Relaxed structures: Fm-3m Al(110) on Pnma LaScO3(100)

4 cells of Al(110) on 1 of LaScO3(100), with [1-10] along [001]; the film is strained by +1.6% and +0.8% in the plane and −0.7% along its normal. The learned potential PET-MAD placed the film on the substrate, for up to three pairs of terminations. DFT then relaxed up to 6 Å on each side of the interface, with the rest of the substrate held and the rest of the film rigid, and the same atoms of each slab alone.

The strained slab of Fm-3m Al(110) alone (Al36), relaxed in r2SCAN+rVV10:
36
Lattice="5.6724 0 0 0 8.0829 0 0 0 25.6" pbc="T T F"
Al 1.69 4.04 7.144
Al 4.526 4.04 7.144
Al 1.69 8.081 7.144
Al 4.526 8.081 7.144
Al 0.272 2.019 8.428
Al 3.108 2.019 8.428
Al 0.272 6.06 8.428
Al 3.108 6.06 8.428
Al 1.69 4.04 9.915
Al 4.526 4.04 9.915
Al 1.69 8.081 9.915
Al 4.526 8.081 9.915
Al 0.272 2.019 11.308
Al 3.108 2.019 11.308
Al 0.272 6.061 11.308
Al 3.108 6.061 11.308
Al 1.69 4.04 12.794
Al 4.526 4.04 12.794
Al 1.69 8.082 12.794
Al 4.526 8.082 12.794
Al 0.272 2.018 14.219
Al 3.108 2.018 14.219
Al 0.272 6.059 14.219
Al 3.108 6.059 14.219
Al 1.69 4.039 15.572
Al 4.526 4.039 15.572
Al 1.69 8.081 15.572
Al 4.526 8.081 15.572
Al 0.269 2.019 17.038
Al 3.105 2.019 17.038
Al 0.269 6.06 17.038
Al 3.105 6.06 17.038
Al 1.688 4.037 18.324
Al 4.524 4.037 18.324
Al 1.688 8.079 18.324
Al 4.524 8.079 18.324
